Relaxed crystal structures

Ra3ZnTe4 (Pnma), relaxed in r2SCAN+rVV10:
{"group": "Pnma", "cell": {"a": 9.741, "b": 12.184, "c": 10.561}, "sites": [["Ra", "8d", 0.9809, 0.0456, 0.8026], ["Ra", "4c", 0.0956, 0.25, 0.4248], ["Zn", "4c", 0.2015, 0.25, -0.016], ["Te", "8d", 0.3134, 0.0555, 0.0232], ["Te", "4c", 0.9603, 0.25, 0.1032], ["Te", "4c", 0.2147, 0.25, 0.7292]]}

Be3ZnPo4 (P3m1), relaxed in r2SCAN+rVV10:
{"group": "P3m1", "cell": {"a": 4.198, "c": 13.891}, "sites": [["Zn", "1b", "1/3", "2/3", 0], ["Be", "1c", "2/3", "1/3", 0.2538], ["Be", "1b", "1/3", "2/3", 0.4973], ["Be", "1c", "2/3", "1/3", 0.7399], ["Po", "1b", "1/3", "2/3", 0.1945], ["Po", "1c", "2/3", "1/3", 0.4371], ["Po", "1b", "1/3", "2/3", 0.6803], ["Po", "1c", "2/3", "1/3", 0.922]]}

ZnBe3Te4 (P3m1), relaxed in r2SCAN+rVV10:
{"group": "P3m1", "cell": {"a": 4.05, "c": 67.125}, "sites": [["Zn", "1b", "1/3", "2/3", 0], ["Zn", "1c", "2/3", "1/3", 0.0543], ["Zn", "1b", "1/3", "2/3", 0.1086], ["Zn", "1c", "2/3", "1/3", 0.1629], ["Zn", "1b", "1/3", "2/3", 0.2173], ["Be", "1c", "2/3", "1/3", 0.2681], ["Be", "1b", "1/3", "2/3", 0.3167], ["Be", "1c", "2/3", "1/3", 0.3653], ["Be", "1b", "1/3", "2/3", 0.4139], ["Be", "1c", "2/3", "1/3", 0.4624], ["Be", "1b", "1/3", "2/3", 0.511], ["Be", "1c", "2/3", "1/3", 0.5596], ["Be", "1b", "1/3", "2/3", 0.6081], ["Be", "1c", "2/3", "1/3", 0.6567], ["Be", "1b", "1/3", "2/3", 0.7053], ["Be", "1c", "2/3", "1/3", 0.7539], ["Be", "1b", "1/3", "2/3", 0.8024], ["Be", "1c", "2/3", "1/3", 0.851], ["Be", "1b", "1/3", "2/3", 0.8996], ["Be", "1c", "2/3", "1/3", 0.9481], ["Te", "1b", "1/3", "2/3", 0.0387], ["Te", "1c", "2/3", "1/3", 0.093], ["Te", "1b", "1/3", "2/3", 0.1473], ["Te", "1c", "2/3", "1/3", 0.2017], ["Te", "1b", "1/3", "2/3", 0.2562], ["Te", "1c", "2/3", "1/3", 0.3047], ["Te", "1b", "1/3", "2/3", 0.3532], ["Te", "1c", "2/3", "1/3", 0.4018], ["Te", "1b", "1/3", "2/3", 0.4504], ["Te", "1c", "2/3", "1/3", 0.499], ["Te", "1b", "1/3", "2/3", 0.5475], ["Te", "1c", "2/3", "1/3", 0.5961], ["Te", "1b", "1/3", "2/3", 0.6447], ["Te", "1c", "2/3", "1/3", 0.6933], ["Te", "1b", "1/3", "2/3", 0.7418], ["Te", "1c", "2/3", "1/3", 0.7904], ["Te", "1b", "1/3", "2/3", 0.839], ["Te", "1c", "2/3", "1/3", 0.8876], ["Te", "1b", "1/3", "2/3", 0.9361], ["Te", "1c", "2/3", "1/3", 0.9844]]}
